Relaxed point defects in Cu2CdSiTe2S2 (C2)

Each is one defect in a periodic cell, named by the atoms that it adds and removes. Nearby atoms may have rearranged, and its site needn't be the most stable one. Unless it was free, the lattice is the bulk crystal's, which may come from another functional.

One S vacancy (Cd6Cu12S11Si6Te12, charge +2), loosely relaxed in r2SCAN:
47
Lattice="-3.6379 8.705 -5.1908 3.6379 8.705 5.1908 5.0065 0 -10.4508" pbc="T T T"
S 1.9 7.347 -13.584
Cu 2.606 5.852 -12.04
Cu 3.047 11.057 -11.458
Te 0.833 9.955 -11.173
Cd 4.993 14.597 -10.451
Cd 5.049 8.807 -10.344
Te 2.876 7.077 -9.778
Te 2.944 12.832 -9.71
Cu 1.113 8.79 -8.882
S -0.566 7.279 -8.349
S 5.565 10.267 -8.313
Si 3.358 5.763 -7.774
Si 3.755 11.359 -7.812
Si 3.739 17.106 -7.843
S 1.808 4.421 -7.299
S 1.992 10.205 -7.307
Cu 6.357 8.765 -6.788
Cu 0.217 11.59 -6.84
Cu 0.052 5.797 -6.726
Te 4.601 6.982 -6.013
Te 4.52 12.874 -5.964
Te -1.515 9.905 -5.934
Cd 2.457 3.056 -5.182
Cd 2.549 8.847 -5.167
Cd 2.39 14.562 -5.224
Te 0.52 7.028 -4.507
Te 6.505 9.935 -4.462
Te 0.389 12.705 -4.479
Cu 4.786 5.831 -3.69
Cu -1.311 8.645 -3.693
Cu 4.755 11.702 -3.716
S 3.057 4.431 -3.115
S 3.099 10.258 -3.098
Si 1.276 5.549 -2.609
Si 1.285 11.305 -2.574
Si 1.33 17.142 -2.617
S -0.582 4.545 -2.1
S 5.584 7.308 -2.131
S -0.41 10.04 -2.128
Cu 3.843 8.718 -1.587
Cd -0.258 2.522 -0.679
Te 2.049 7.056 -0.75
Te 2.005 12.786 -0.674
Te 4.11 9.929 0.718
Cu 2.993 6.12 1.372
Cu 2.377 11.613 1.642
S 3.149 7.396 3.153

One S vacancy (Cd6Cu12S11Si6Te12, charge -2), relaxed in r2SCAN:
47
Lattice="-3.6379 8.705 -5.1908 3.6379 8.705 5.1908 5.0065 0 -10.4508" pbc="T T T"
S 1.88 7.337 -13.592
Cu 2.744 5.822 -12.08
Cu 3.008 11.285 -11.807
Te 0.845 10.005 -11.219
Cd 4.905 14.642 -10.49
Cd 5.018 8.689 -10.373
Te 2.835 7.059 -9.781
Te 2.935 12.777 -9.738
Cu 1.104 8.779 -8.936
Cd 5.699 3.9 -8.64
S -0.658 7.371 -8.371
S 5.536 10.194 -8.35
Si 3.538 5.31 -7.991
Si 3.717 17.192 -7.947
Si 3.74 11.307 -7.839
S 1.615 4.48 -7.333
S 1.938 10.201 -7.334
Cu -0.076 5.887 -6.76
Cu 0.082 11.517 -6.849
Cu 6.336 8.734 -6.722
Te 4.532 6.939 -6.116
Te -1.835 10.069 -5.956
Te 4.619 12.795 -6.005
Cd 2.381 3.079 -5.33
Cd 2.572 8.728 -5.282
Cd 2.623 14.633 -5.299
Te 6.83 10.095 -4.569
Te 0.678 12.729 -4.604
Te 0.456 7.043 -4.527
Cu 4.754 5.835 -3.789
Cu -1.37 8.719 -3.811
Cu 4.867 11.541 -3.711
S 3.001 4.413 -3.191
S 3.111 10.149 -3.162
Si 1.324 11.257 -2.655
Si 1.164 5.472 -2.647
Si 1.228 17.202 -2.592
S 5.6 7.308 -2.205
S -0.362 10.004 -2.153
S -0.537 4.368 -2.069
Cu 3.784 8.615 -1.596
Te 2.028 6.903 -0.713
Te 1.914 12.786 -0.729
Te 4.069 9.906 0.647
Cu 2.633 5.675 1.497
Cu 2.316 11.6 1.567
S 3.079 7.306 3.023

One S vacancy (Cd6Cu12S11Si6Te12, charge +1, atomic moments summing to 0.6 μB), loosely relaxed in r2SCAN:
47
Lattice="-3.6379 8.705 -5.1908 3.6379 8.705 5.1908 5.0065 0 -10.4508" pbc="T T T"
S 1.89 7.342 -13.572
Cu 2.628 5.9 -11.971
Cu 3.025 11.064 -11.449
Te 0.823 9.948 -11.142
Cd 4.971 14.609 -10.45
Cd 4.982 8.764 -10.342
Te 2.894 7.047 -9.701
Te 2.934 12.833 -9.69
Cu 1.14 8.77 -8.858
S -0.581 7.308 -8.343
S 5.549 10.247 -8.315
Si 3.705 5.401 -7.924
Si 3.756 11.358 -7.802
Si 3.743 17.127 -7.837
S 1.823 4.479 -7.3
S 1.985 10.217 -7.291
Cu 6.306 8.736 -6.767
Cu 0.209 11.607 -6.845
Cu 0.061 5.826 -6.745
Te 4.573 6.946 -6.059
Te -1.533 9.921 -5.926
Te 4.54 12.864 -5.945
Cd 2.441 3.092 -5.257
Cd 2.607 8.781 -5.211
Cd 2.422 14.576 -5.225
Te 0.508 7.038 -4.516
Te 6.492 9.945 -4.462
Te 0.4 12.723 -4.485
Cu 4.778 5.874 -3.727
Cu -1.324 8.645 -3.691
Cu 4.75 11.707 -3.65
S 3.051 4.442 -3.135
S 3.071 10.238 -3.123
Si 1.272 5.557 -2.618
Si 1.276 11.303 -2.576
Si 1.307 17.161 -2.621
S -0.593 4.549 -2.117
S 5.587 7.32 -2.133
S -0.429 10.05 -2.125
Cu 3.845 8.733 -1.588
Te 2.046 7.072 -0.754
Te 1.995 12.806 -0.687
Cd -0.249 2.621 -0.571
Te 4.092 9.952 0.716
Cu 2.96 6.122 1.376
Cu 2.331 11.62 1.63
S 3.132 7.413 3.147

One S vacancy (Cd6Cu12S11Si6Te12, charge -1, atomic moments summing to 0.6 μB), relaxed in r2SCAN:
47
Lattice="-3.6379 8.705 -5.1908 3.6379 8.705 5.1908 5.0065 0 -10.4508" pbc="T T T"
S 1.878 7.319 -13.581
Cu 2.717 5.798 -12.066
Cu 2.953 11.212 -11.761
Te 0.826 9.951 -11.197
Cd 4.963 14.622 -10.482
Cd 4.997 8.741 -10.388
Te 2.854 7.052 -9.773
Te 2.933 12.79 -9.76
Cu 1.1 8.749 -8.906
Cd 5.635 3.802 -8.732
S 5.53 10.219 -8.354
S -0.646 7.327 -8.347
Si 3.659 5.436 -7.96
Si 3.715 17.17 -7.948
Si 3.731 11.323 -7.842
S 1.79 4.458 -7.36
S 1.926 10.209 -7.346
Cu 0.073 11.503 -6.866
Cu 0.044 5.82 -6.778
Cu 6.339 8.768 -6.732
Te 4.554 6.986 -6.071
Te -1.833 10.05 -5.957
Te 4.558 12.814 -5.984
Cd 2.401 3.062 -5.295
Cd 2.527 8.764 -5.269
Cd 2.531 14.626 -5.284
Te 6.858 10.093 -4.563
Te 0.544 12.718 -4.586
Te 0.443 7.027 -4.535
Cu 4.752 5.812 -3.773
Cu -1.387 8.693 -3.825
Cu 4.902 11.535 -3.72
S 2.998 4.416 -3.176
S 3.105 10.186 -3.174
Si 1.148 5.465 -2.649
Si 1.308 11.269 -2.642
Si 1.236 17.186 -2.6
S 5.588 7.302 -2.212
S -0.401 10.02 -2.181
S -0.546 4.362 -2.048
Cu 3.805 8.646 -1.62
Te 2.008 6.956 -0.758
Te 1.979 12.777 -0.737
Te 4.068 9.899 0.645
Cu 2.638 5.802 1.436
Cu 2.326 11.601 1.576
S 3.072 7.322 3.054

One Te vacancy (Cd6Cu12S12Si6Te11, charge +2), loosely relaxed in r2SCAN:
47
Lattice="-3.6379 8.705 -5.1908 3.6379 8.705 5.1908 5.0065 0 -10.4508" pbc="T T T"
S 1.857 7.261 -13.588
Cu 2.685 5.768 -12.087
Cu 3.027 11.96 -12.143
Cd 4.955 8.814 -10.46
Te 2.881 7.05 -9.775
Te 2.854 12.748 -9.742
Si 3.438 16.52 -8.471
S 5.488 4.422 -8.439
S 5.597 10.254 -8.438
S -0.585 7.25 -8.282
Cu 1.302 8.432 -8.343
Si 3.731 5.549 -7.885
Si 3.793 11.294 -7.873
S 1.993 4.359 -7.351
S 1.969 10.259 -7.292
Cu 6.333 8.785 -6.884
Cu 0.202 11.695 -6.815
Cu 0.238 5.747 -6.74
Te 4.55 7.064 -6.038
Te -1.538 9.951 -5.958
Te 4.619 12.764 -5.991
Cd 2.456 8.772 -5.222
Cd 2.585 14.456 -5.134
Cd 2.281 3.369 -5.039
Te 0.427 7.008 -4.459
Te 6.528 9.886 -4.521
Te 0.435 12.819 -4.478
Cu 5.111 6.094 -3.675
Cu -1.377 8.708 -3.698
Cu 4.728 11.599 -3.678
S 3.17 4.63 -3.07
S 2.991 10.2 -3.145
Si 1.203 11.305 -2.614
Si 1.294 17.127 -2.595
Si 1.28 5.612 -2.539
S -0.48 4.419 -2.08
S -0.623 10.21 -2.109
S 5.563 7.402 -1.867
Cu 3.708 8.753 -1.553
Te 2.072 12.768 -0.738
Te 2.02 7.059 -0.636
Cd -0.024 14.489 -0.125
Cd 0.004 2.916 -0.043
Te 4.266 9.932 0.665
Cu 2.448 11.597 1.544
Cu 2.312 5.773 1.61
S 3.095 7.376 3.082

One Te vacancy (Cd6Cu12S12Si6Te11, charge -2), loosely relaxed in r2SCAN:
47
Lattice="-3.6379 8.705 -5.1908 3.6379 8.705 5.1908 5.0065 0 -10.4508" pbc="T T T"
S 1.83 7.407 -13.546
Cu 2.631 5.891 -12.027
Cu 2.731 11.738 -11.94
Cd 0.849 10.053 -10.819
Cd 4.904 2.975 -10.507
Cd 4.937 8.847 -10.456
Cd 4.969 14.697 -10.415
Te 2.86 7.117 -9.718
Te 2.896 12.898 -9.699
Cu 1.17 8.715 -8.606
S 5.45 4.365 -8.368
S 5.557 10.285 -8.405
S -0.628 7.317 -8.325
Si 3.614 5.481 -7.864
Si 3.751 11.375 -7.851
Si 3.649 17.282 -7.732
S 1.934 4.355 -7.267
S 1.979 10.283 -7.201
Cu 6.247 8.706 -6.89
Cu 0.226 5.812 -6.779
Cu 0.112 11.651 -6.788
Te 4.485 6.998 -6.025
Te 4.501 12.885 -5.974
Te -1.648 9.928 -5.938
Cd 2.416 14.704 -5.315
Cd 2.547 8.82 -5.133
Te 6.505 9.914 -4.609
Te 0.454 7.059 -4.466
Te 0.419 12.856 -4.488
Cu 4.612 5.795 -3.699
Cu 4.804 11.644 -3.689
Cu -1.383 8.731 -3.65
S 2.924 4.367 -3.179
S 3.015 10.278 -3.053
Si 1.203 17.183 -2.683
Si 1.269 5.529 -2.6
Si 1.214 11.389 -2.585
S 5.465 7.321 -2.229
S -0.589 4.486 -2.096
S -0.621 10.273 -2.097
Cu 3.818 8.778 -1.458
Te 1.989 7.075 -0.7
Te 2 12.88 -0.707
Te 4.436 10.095 0.661
Cu 2.455 11.574 1.507
Cu 2.217 5.772 1.553
S 3.057 7.347 3.053

One Te vacancy (Cd6Cu12S12Si6Te11, charge +1, atomic moments summing to 0.6 μB), loosely relaxed in r2SCAN:
47
Lattice="-3.6379 8.705 -5.1908 3.6379 8.705 5.1908 5.0065 0 -10.4508" pbc="T T T"
S 1.965 7.321 -13.508
Cu 2.999 11.946 -12.164
Cu 2.681 5.737 -12.069
Cd 4.945 8.814 -10.456
Cd 4.965 14.553 -10.456
Te 2.877 7.046 -9.779
Te 2.829 12.679 -9.758
Si 3.465 16.361 -8.674
S 5.482 4.445 -8.447
S 5.587 10.24 -8.424
S -0.607 7.244 -8.299
Cu 1.288 8.418 -8.349
Si 3.726 5.572 -7.874
Si 3.779 11.279 -7.872
S 1.984 4.373 -7.363
S 1.957 10.238 -7.284
Cu 6.354 8.805 -6.84
Cu 0.198 11.674 -6.779
Cu 0.235 5.761 -6.741
Te 4.557 7.064 -6.019
Te 4.579 12.768 -6.001
Te -1.533 9.942 -5.934
Cd 2.484 8.781 -5.209
Cd 2.555 14.528 -5.232
Cd 2.227 3.38 -5.053
Te 0.461 7.01 -4.453
Te 6.58 9.908 -4.5
Te 0.444 12.851 -4.474
Cu 5.069 6.005 -3.673
Cu -1.326 8.728 -3.66
Cu 4.754 11.594 -3.7
S 3.138 4.579 -3.051
S 3.002 10.229 -3.138
Si 1.222 11.34 -2.611
Si 1.287 17.134 -2.584
Si 1.27 5.589 -2.532
S -0.491 4.409 -2.067
S -0.593 10.238 -2.101
S 5.589 7.418 -1.944
Cu 3.746 8.749 -1.59
Te 2.025 7.069 -0.656
Te 2.047 12.806 -0.723
Cd -0.002 2.902 -0.035
Te 4.235 9.928 0.664
Cu 2.422 11.599 1.547
Cu 2.305 5.797 1.611
S 3.103 7.372 3.095

One Te vacancy (Cd6Cu12S12Si6Te11, charge -1, atomic moments summing to 0.6 μB), loosely relaxed in r2SCAN:
47
Lattice="-3.6379 8.705 -5.1908 3.6379 8.705 5.1908 5.0065 0 -10.4508" pbc="T T T"
S 1.837 7.372 -13.558
Cu 2.624 5.85 -12.033
Cu 2.714 11.779 -12.009
Cd 0.713 10.061 -10.859
Cd 4.929 2.996 -10.506
Cd 4.97 8.852 -10.452
Cd 4.935 14.648 -10.458
Te 2.882 7.109 -9.751
Te 2.851 12.835 -9.713
Cu 1.171 8.647 -8.584
S 5.43 4.441 -8.39
S 5.574 10.277 -8.388
S -0.643 7.3 -8.317
Si 3.755 11.351 -7.856
Si 3.598 5.532 -7.837
Si 3.705 17.244 -7.771
S 1.942 4.369 -7.265
S 1.949 10.279 -7.249
Cu 6.263 8.716 -6.857
Cu 0.213 5.796 -6.779
Cu 0.102 11.657 -6.788
Te 4.484 7.03 -5.994
Te 4.493 12.855 -5.973
Te -1.641 9.929 -5.929
Cd 2.425 14.661 -5.286
Cd 2.49 8.828 -5.149
Te 6.53 9.932 -4.559
Te 0.437 7.046 -4.467
Te 0.404 12.857 -4.488
Cu 4.672 5.827 -3.665
Cu 4.786 11.642 -3.663
Cu -1.374 8.719 -3.648
S 2.963 4.406 -3.167
S 2.991 10.264 -3.062
Si 1.202 17.195 -2.679
Si 1.279 5.538 -2.599
Si 1.197 11.391 -2.586
S 5.531 7.353 -2.18
S -0.575 4.484 -2.096
S -0.642 10.271 -2.092
Cu 3.83 8.789 -1.455
Te 2.004 7.095 -0.709
Te 2.001 12.862 -0.697
Te 4.476 10.109 0.655
Cu 2.223 5.808 1.534
Cu 2.479 11.566 1.516
S 3.055 7.36 3.054

One Cu vacancy (Cd6Cu11S12Si6Te12, charge -1), loosely relaxed in r2SCAN:
47
Lattice="-3.6379 8.705 -5.1908 3.6379 8.705 5.1908 5.0065 0 -10.4508" pbc="T T T"
S 1.86 7.28 -13.544
Cu 2.674 5.789 -12.011
Cu 2.727 11.594 -12.01
Te 0.906 9.902 -11.181
Cd 4.995 14.623 -10.45
Te 2.986 7.019 -9.735
Te 2.949 12.805 -9.722
Cu 1.202 8.707 -8.883
S 5.562 4.413 -8.361
S 5.54 10.21 -8.373
S -0.582 7.323 -8.345
Si 3.77 5.527 -7.852
Si 3.747 17.07 -7.853
Si 3.747 11.315 -7.84
S 1.966 4.436 -7.332
S 1.961 10.204 -7.311
Cu 6.328 8.709 -6.81
Cu 0.127 11.556 -6.764
Cu 0.251 5.888 -6.723
Te 4.535 7.024 -5.963
Te 4.538 12.81 -5.964
Te -1.552 9.81 -5.871
Cd 2.517 2.996 -5.236
Cd 2.426 8.763 -5.185
Cd 2.501 14.612 -5.241
Te 6.611 9.915 -4.517
Te 0.482 12.829 -4.498
Te 0.355 7.069 -4.415
Cu 4.818 5.803 -3.677
Cu 4.828 11.607 -3.677
S 3.049 4.4 -3.122
S 3.043 10.245 -3.12
Si 1.239 5.519 -2.652
Si 1.253 11.364 -2.576
Si 1.275 17.156 -2.613
S -0.531 4.387 -2.069
S 5.551 7.328 -2.125
S -0.503 10.26 -2.139
Cu 3.774 8.71 -1.578
Te 2.026 6.991 -0.744
Te 2.087 12.878 -0.731
Cd -0.006 8.84 -0.081
Cd 0.086 2.926 -0.011
Te 4.096 9.924 0.692
Cu 2.335 5.802 1.539
Cu 2.312 11.614 1.546
S 3.104 7.332 3.074

One Cd vacancy (Cd5Cu12S12Si6Te12, charge -2), relaxed in r2SCAN:
47
Lattice="-3.6379 8.705 -5.1908 3.6379 8.705 5.1908 5.0065 0 -10.4508" pbc="T T T"
S 1.902 7.309 -13.522
Cu 2.751 5.783 -12.01
Cu 2.661 11.603 -12.018
Te 0.891 9.895 -11.15
Te 2.988 7.005 -9.69
Te 2.968 12.817 -9.722
Cu 1.196 8.702 -8.871
S 5.529 4.372 -8.387
S -0.591 7.31 -8.339
S 5.554 10.224 -8.342
Si 3.722 17.154 -7.895
Si 3.841 5.497 -7.821
Si 3.755 11.336 -7.825
S 1.989 4.435 -7.314
S 1.936 10.243 -7.321
Cu 0.199 5.813 -6.775
Cu 0.07 11.536 -6.782
Cu 6.39 8.771 -6.729
Te 4.576 7.068 -5.948
Te -1.836 10.039 -5.936
Te 4.574 12.808 -5.945
Cd 2.503 2.996 -5.227
Cd 2.504 8.829 -5.226
Cd 2.503 14.567 -5.227
Te 0.436 7.067 -4.509
Te 6.849 10.04 -4.524
Te 0.435 12.805 -4.512
Cu 4.81 5.81 -3.682
Cu -1.38 8.768 -3.732
Cu 4.947 11.542 -3.681
S 3.018 4.436 -3.142
S 3.076 10.248 -3.133
Si 1.166 5.498 -2.634
Si 1.254 11.335 -2.63
Si 1.285 17.155 -2.557
S -0.52 4.372 -2.068
S 5.599 7.306 -2.115
S -0.543 10.219 -2.115
Cu 3.813 8.702 -1.587
Te 2.021 7.006 -0.765
Te 2.044 12.818 -0.736
Cd 0.001 8.807 -0.002
Cd 0.001 14.637 -0.002
Te 4.117 9.891 0.695
Cu 2.257 5.781 1.553
Cu 2.353 11.605 1.559
S 3.106 7.307 3.065

One Si vacancy (Cd6Cu12S12Si5Te12, charge -4), loosely relaxed in r2SCAN:
47
Lattice="-3.6379 8.705 -5.1908 3.6379 8.705 5.1908 5.0065 0 -10.4508" pbc="T T T"
S 1.871 7.322 -13.578
Cu 2.787 11.572 -12.062
Cu 2.708 5.924 -11.934
Te 0.88 9.983 -11.16
Cd 4.813 14.641 -10.475
Cd 4.819 8.684 -10.45
Cd 5.067 3.201 -10.196
Te 2.891 12.769 -9.695
Te 3.013 6.884 -9.611
Cu 1.284 8.641 -8.983
S 5.549 10.166 -8.357
S -0.594 7.369 -8.289
S 5.728 4.464 -8.242
Si 3.755 11.282 -7.84
Si 3.755 17.191 -7.84
S 1.78 4.461 -7.444
S 1.962 10.164 -7.327
Cu 0.081 5.754 -6.803
Cu 0.204 11.599 -6.798
Cu 6.228 8.644 -6.702
Te 4.497 6.89 -6.072
Te 4.621 12.767 -5.987
Te -1.64 9.974 -5.924
Cd 2.447 3.203 -5.487
Cd 2.69 8.682 -5.234
Cd 2.697 14.639 -5.209
Te 0.463 6.996 -4.511
Te 6.634 9.98 -4.524
Te 0.615 12.834 -4.533
Cu 4.802 5.928 -3.75
Cu -1.319 8.666 -3.695
Cu 4.726 11.567 -3.624
S 3.042 4.419 -3.159
S 2.998 10.154 -3.103
Si 1.252 5.516 -2.616
Si 1.25 11.308 -2.616
Si 1.251 17.179 -2.617
S -0.536 4.419 -2.071
S 5.637 7.324 -2.104
S -0.497 10.152 -2.133
Cu 3.822 8.672 -1.54
Te 2.041 6.999 -0.724
Te 1.888 12.835 -0.701
Te 4.146 9.977 0.69
Cu 2.423 5.755 1.565
Cu 2.301 11.602 1.565
S 3.097 7.368 3.055

One Si vacancy (Cd6Cu12S12Si5Te12, charge -3, atomic moments summing to 0.8 μB), loosely relaxed in r2SCAN:
47
Lattice="-3.6379 8.705 -5.1908 3.6379 8.705 5.1908 5.0065 0 -10.4508" pbc="T T T"
S 1.883 7.311 -13.585
Cu 2.764 11.592 -12.079
Cu 2.707 5.917 -11.937
Te 0.904 9.953 -11.172
Cd 4.852 8.659 -10.467
Cd 4.832 14.633 -10.484
Cd 5.049 3.183 -10.216
Te 2.888 12.765 -9.7
Te 2.982 6.907 -9.628
Cu 1.27 8.671 -8.947
S 5.545 10.172 -8.381
S 5.693 4.485 -8.258
S -0.6 7.374 -8.283
Si 3.756 11.286 -7.841
Si 3.756 17.149 -7.84
S 1.816 4.483 -7.427
S 1.967 10.172 -7.303
Cu 0.098 5.746 -6.805
Cu 0.203 11.598 -6.796
Cu 6.237 8.671 -6.738
Te 4.526 6.908 -6.057
Te 4.619 12.765 -5.982
Te -1.643 9.98 -5.914
Cd 2.464 3.184 -5.468
Cd 2.657 8.659 -5.217
Cd 2.677 14.632 -5.198
Te 0.454 6.993 -4.505
Te 6.609 9.951 -4.511
Te 0.592 12.832 -4.526
Cu 4.803 5.922 -3.747
Cu -1.317 8.678 -3.683
Cu 4.747 11.589 -3.608
S 3.043 4.415 -3.164
S 3.01 10.168 -3.117
Si 1.253 5.511 -2.616
Si 1.251 11.308 -2.616
Si 1.251 17.198 -2.617
S -0.536 4.415 -2.067
S 5.628 7.311 -2.097
S -0.508 10.167 -2.119
Cu 3.822 8.683 -1.553
Te 2.052 6.997 -0.729
Te 1.911 12.832 -0.707
Te 4.149 9.982 0.677
Cu 2.405 5.748 1.569
Cu 2.303 11.599 1.562
S 3.103 7.374 3.051

One interstitial S atom (Cd6Cu12S13Si6Te12, charge -2), loosely relaxed in r2SCAN:
49
Lattice="-3.6379 8.705 -5.1908 3.6379 8.705 5.1908 5.0065 0 -10.4508" pbc="T T T"
S 1.912 7.319 -13.493
Cu 2.755 11.676 -12.051
Cu 2.682 5.788 -11.989
Te 0.877 9.941 -11.216
Cd 4.959 8.697 -10.448
Cd 4.818 14.728 -10.389
Te 2.962 6.919 -9.708
Te 2.911 12.788 -9.698
Cu 1.252 8.724 -8.967
S 3.318 3.202 -8.79
S 5.973 4.616 -8.366
S 5.539 10.175 -8.397
S -0.581 7.442 -8.3
Si 3.719 5.131 -7.978
Si 3.739 11.29 -7.852
Si 3.659 17.046 -7.882
S 1.997 10.133 -7.308
Cu 6.257 8.378 -7.19
S 1.587 4.805 -7.028
Cu 0.201 11.526 -6.816
Cu -0.142 6.124 -6.524
Te 4.521 6.75 -6.111
Te 4.605 12.711 -5.993
Te -1.638 9.944 -5.875
Cd 2.436 3.082 -5.384
Cd 2.803 8.745 -5.186
Cd 2.698 14.562 -5.115
Te 6.393 9.225 -4.761
Te 0.647 12.749 -4.553
Te 0.498 7.231 -4.354
Cu 4.793 5.795 -3.636
Cu -1.385 8.78 -3.52
Cu 4.664 11.946 -3.388
S 3.026 4.384 -3.14
S 3.132 10.296 -3.067
Si 1.266 5.544 -2.64
Si 1.304 11.365 -2.557
Si 1.271 17.23 -2.633
S -0.522 4.448 -2.132
S 5.597 7.186 -1.979
S -0.491 10.261 -2.028
Cu 3.881 8.699 -1.602
Te 2.093 7.043 -0.778
Te 1.889 12.918 -0.643
Cd 0.173 3.193 0.04
Te 4.085 9.967 0.681
Cu 2.674 5.867 1.388
Cu 2.294 11.611 1.554
S 3.226 7.293 3.008

One interstitial S atom (Cd6Cu12S13Si6Te12, charge -1, atomic moments summing to 0.7 μB), loosely relaxed in r2SCAN:
49
Lattice="-3.6379 8.705 -5.1908 3.6379 8.705 5.1908 5.0065 0 -10.4508" pbc="T T T"
S 1.847 7.334 -13.524
Cu 2.666 5.811 -11.999
Cu 2.765 11.69 -12.04
Te 0.888 9.941 -11.21
Cd 4.947 8.705 -10.433
Cd 4.874 14.647 -10.413
Te 2.954 6.913 -9.702
Te 2.9 12.791 -9.696
Cu 1.227 8.713 -8.954
S 3.524 3.162 -8.891
S 5.528 10.199 -8.404
S 5.991 4.659 -8.313
S -0.588 7.407 -8.285
Si 3.75 5.128 -8.008
Si 3.729 11.299 -7.85
Si 3.619 17.058 -7.825
S 1.976 10.152 -7.322
S 1.66 4.638 -7.117
Cu 6.241 8.495 -7.062
Cu 0.204 11.56 -6.809
Cu -0.024 6.006 -6.592
Te 4.467 6.813 -6.102
Te 4.58 12.747 -5.992
Te -1.597 9.929 -5.873
Cd 2.468 3.054 -5.305
Cd 2.681 8.761 -5.2
Cd 2.657 14.573 -5.117
Te 6.132 9.353 -4.642
Te 0.613 12.767 -4.53
Te 0.46 7.188 -4.4
Cu 4.786 5.82 -3.678
Cu -1.401 8.754 -3.53
Cu 4.901 11.655 -3.518
S 3.027 4.409 -3.133
S 3.067 10.271 -3.067
Si 1.262 5.565 -2.649
Si 1.274 17.224 -2.615
Si 1.259 11.355 -2.549
S -0.53 4.473 -2.147
S 5.557 7.183 -1.983
S -0.524 10.243 -2.026
Cu 3.854 8.708 -1.585
Te 2.068 7.053 -0.77
Te 1.94 12.882 -0.661
Cd 0.391 3.331 -0.045
Te 4.09 9.96 0.695
Cu 2.68 5.927 1.433
Cu 2.301 11.611 1.561
S 3.182 7.357 3.082

One interstitial Te atom (Cd6Cu12S12Si6Te13, charge -2), loosely relaxed in r2SCAN:
49
Lattice="-3.6379 8.705 -5.1908 3.6379 8.705 5.1908 5.0065 0 -10.4508" pbc="T T T"
S 1.848 7.307 -13.562
Cu 2.7 5.899 -11.878
Cu 2.798 11.336 -11.866
Te 0.785 9.894 -11.146
Cd 4.911 14.626 -10.516
Cd 4.977 8.711 -10.374
Te 4.496 4.432 -10.24
Te 2.978 12.772 -9.663
Te 2.771 7.253 -9.598
Cd 5.443 2.166 -9.104
Cu 0.968 8.813 -8.752
S -0.686 7.254 -8.389
S 5.489 10.214 -8.318
Si 3.941 5.423 -8.02
Si 3.708 11.356 -7.759
Si 3.627 17.003 -7.816
S 1.987 4.505 -7.345
S 5.991 4.75 -7.345
S 1.843 10.339 -7.307
Cu 0.101 11.769 -6.872
Cu 0.178 5.822 -6.779
Cu 6.298 8.701 -6.797
Te -1.662 10.01 -6.134
Te 4.413 7.151 -6.006
Te 4.589 12.795 -5.915
Cd 2.42 3.074 -5.319
Cd 2.524 8.986 -5.252
Cd 2.46 14.423 -5.212
Te 0.457 7.243 -4.657
Te 0.319 12.786 -4.519
Te 6.484 9.756 -4.444
Cu 4.785 5.859 -3.832
Cu -1.45 8.775 -3.795
Cu 4.882 11.639 -3.61
S 2.978 4.505 -3.262
S 3.081 10.274 -3.109
Si 1.14 5.611 -2.855
S -0.69 4.611 -2.79
Si 1.243 11.328 -2.676
Si 1.222 17.129 -2.689
S 5.542 7.142 -2.079
S -0.442 10.084 -2.114
Cu 3.781 8.615 -1.657
Te 1.991 6.986 -0.829
Te 1.97 12.842 -0.821
Te 4.089 9.883 0.583
Cu 2.216 11.44 1.346
Cu 2.239 5.808 1.527
S 3.075 7.382 3.042

One interstitial Te atom (Cd6Cu12S12Si6Te13, charge -1, atomic moments summing to 0.7 μB), loosely relaxed in r2SCAN:
49
Lattice="-3.6379 8.705 -5.1908 3.6379 8.705 5.1908 5.0065 0 -10.4508" pbc="T T T"
S 1.84 7.292 -13.529
Cu 2.742 5.894 -11.852
Cu 2.766 11.3 -11.896
Te 0.759 9.892 -11.154
Cd 4.934 14.616 -10.488
Cd 4.984 8.726 -10.378
Te 4.601 4.506 -10.234
Te 2.975 12.754 -9.7
Te 2.734 7.309 -9.606
Cd 5.419 2.135 -9.205
Cu 0.942 8.862 -8.738
S -0.691 7.278 -8.379
S 5.518 10.225 -8.335
Si 3.826 5.475 -8.014
Si 3.741 11.364 -7.789
Si 3.615 17.001 -7.814
S 5.894 4.647 -7.502
S 1.94 4.491 -7.383
S 1.88 10.361 -7.3
Cu 0.135 11.792 -6.87
Cu 0.155 5.835 -6.786
Cu 6.279 8.7 -6.804
Te -1.584 9.981 -6.1
Te 4.391 7.134 -6.03
Te 4.59 12.815 -5.935
Cd 2.4 3.078 -5.326
Cd 2.492 8.958 -5.25
Cd 2.475 14.456 -5.212
Te 0.448 7.189 -4.618
Te 6.496 9.773 -4.462
Te 0.348 12.802 -4.508
Cu 4.792 5.819 -3.861
Cu -1.455 8.738 -3.76
Cu 4.852 11.621 -3.663
S 2.978 4.491 -3.262
S 3.071 10.265 -3.116
Si 1.17 5.608 -2.804
Si 1.241 11.325 -2.664
Si 1.208 17.132 -2.658
S -0.674 4.562 -2.62
S 5.528 7.133 -2.11
S -0.448 10.076 -2.115
Cu 3.809 8.639 -1.656
Te 2.028 7.024 -0.823
Te 1.987 12.839 -0.814
Te 4.087 9.886 0.611
Cu 2.25 11.483 1.366
Cu 2.27 5.822 1.544
S 3.063 7.376 3.08
